Relaxed structures from a DFT study of a vacancy of O next to a vacancy of O in ZnO (P63mc)

They can include metastable forms, forms that only their symmetry keeps from distorting, and reference structures, such as a clean host or a free molecule. Many lattices were held, and may come from another functional. Learned potentials proposed many of the starting structures, and made any amorphous part.

A supercell with the defect (68 O and 70 Zn atoms, charge +1, net moment 1 μB), relaxed in HSE06:
138
Lattice="0 11.2078 -5.2115 8.0885 -8.4059 -5.2115 -8.0885 -8.4059 -5.2115" pbc="T T T"
O 0.011 -9.359 -13.661
O 0.007 -3.739 -13.691
Zn 0.008 -7.482 -13.04
Zn -1.606 -4.669 -13.033
Zn 1.615 -4.673 -13.024
Zn -3.233 -1.871 -13.026
Zn 0.004 -1.871 -13.036
Zn 3.238 -1.86 -13.021
O -0.001 -13.09 -11.086
O -1.621 -10.277 -11.052
O 1.616 -10.289 -11.061
O -0.009 -7.478 -11.058
O 3.228 -7.475 -11.061
O -1.615 -4.671 -11.053
O 1.614 -4.672 -11.05
O 0.002 -1.869 -11.056
O -4.851 0.935 -11.055
O 1.62 0.935 -11.052
O 4.861 0.943 -11.061
O -3.281 -7.451 -10.998
O -3.239 -1.885 -11.046
O 3.237 -1.86 -11.044
O -1.616 0.93 -11.043
Zn 0.031 -14.957 -10.455
Zn 1.631 -12.154 -10.44
Zn -1.618 -12.144 -10.42
Zn 0.003 -9.346 -10.427
Zn -1.619 -6.538 -10.432
Zn 1.608 -6.541 -10.428
Zn -3.236 -3.751 -10.422
Zn -0.001 -3.734 -10.421
Zn 3.227 -3.73 -10.423
Zn -4.851 -0.934 -10.429
Zn -1.619 -0.944 -10.425
Zn 1.615 -0.931 -10.417
Zn 4.853 -0.922 -10.415
Zn -6.464 1.885 -10.446
Zn -3.232 1.871 -10.432
Zn 0.004 1.861 -10.411
Zn 3.239 1.867 -10.425
Zn 6.473 1.858 -10.408
O 1.621 -12.146 -8.464
O 3.241 -9.337 -8.451
O 4.852 -6.531 -8.454
O 6.477 -3.751 -8.451
O -6.472 1.874 -8.467
O -1.618 -12.138 -8.445
O -3.24 -9.306 -8.437
O 0 -9.34 -8.447
O -1.646 -6.543 -8.444
O 1.602 -6.537 -8.447
O -6.457 -3.796 -8.447
O -3.29 -3.806 -8.438
O -0.012 -3.737 -8.441
O 3.231 -3.735 -8.441
O -1.638 -0.959 -8.438
O -4.856 -0.948 -8.45
O 1.613 -0.927 -8.431
O 4.854 -0.925 -8.431
O -3.238 1.87 -8.449
O -0.003 1.861 -8.416
O 3.235 1.865 -8.444
O 6.465 1.86 -8.433
O -4.854 4.673 -8.439
O -1.618 4.683 -8.446
O 1.626 4.668 -8.429
O 4.851 4.662 -8.433
Zn -6.06 -7.399 -7.862
Zn -4.873 -4.847 -7.865
Zn -4.844 -10.277 -7.819
Zn -1.616 -10.267 -7.813
Zn 1.619 -10.278 -7.822
Zn 4.855 -10.28 -7.828
Zn -0.013 -7.477 -7.812
Zn 3.21 -7.473 -7.82
Zn -3.271 -7.434 -7.843
Zn -1.625 -4.67 -7.815
Zn 1.609 -4.67 -7.814
Zn 4.842 -4.662 -7.811
Zn -6.459 -1.894 -7.827
Zn -3.258 -1.916 -7.828
Zn -0.003 -1.87 -7.815
Zn 3.233 -1.866 -7.815
Zn 6.471 -1.86 -7.819
Zn -4.86 0.927 -7.833
Zn -1.634 0.913 -7.835
Zn 1.632 0.937 -7.806
Zn 4.841 0.943 -7.782
Zn -3.232 3.739 -7.818
Zn -0.004 3.745 -7.834
Zn 3.239 3.72 -7.792
Zn 1.618 6.543 -7.821
Zn -1.608 6.56 -7.826
O -6.438 -7.456 -5.93
O -3.244 -7.465 -5.869
O 6.485 -7.468 -5.858
O -4.855 -4.695 -5.886
O 0 -7.478 -5.83
O 3.244 -7.471 -5.842
O -1.613 -4.668 -5.837
O 1.617 -4.674 -5.833
O 4.856 -4.674 -5.836
O -3.239 -1.875 -5.846
O 0.009 -1.86 -5.831
O 3.234 -1.865 -5.831
O -1.615 0.937 -5.824
O 1.624 0.958 -5.793
O -3.241 3.74 -5.84
O -0.008 3.738 -5.827
O 3.232 3.687 -5.8
O -1.619 6.549 -5.842
O 1.62 6.529 -5.838
O 0.007 9.352 -5.839
Zn -0.009 1.877 -5.312
Zn -4.842 -6.532 -5.184
Zn -1.617 -6.536 -5.218
Zn 1.622 -6.543 -5.205
Zn 4.85 -6.536 -5.196
Zn -3.246 -3.748 -5.233
Zn 0.003 -3.734 -5.207
Zn 3.235 -3.739 -5.214
Zn -4.859 -0.939 -5.222
Zn -1.623 -0.949 -5.229
Zn 1.622 -0.935 -5.206
Zn 4.855 -0.936 -5.211
Zn -3.255 1.874 -5.229
Zn -1.635 4.686 -5.226
Zn 1.626 4.669 -5.223
Zn 0.005 7.477 -5.22
Zn 3.221 1.866 -5.044
O -3.235 -3.733 -3.25
O 0.014 -3.695 -3.225
O 3.238 -3.727 -3.232
O -1.597 -0.909 -3.242
O 1.651 -0.835 -3.219
Zn 0.037 -1.819 -2.602
Zn -1.714 0.897 -2.58
Zn -0.004 3.778 -2.608
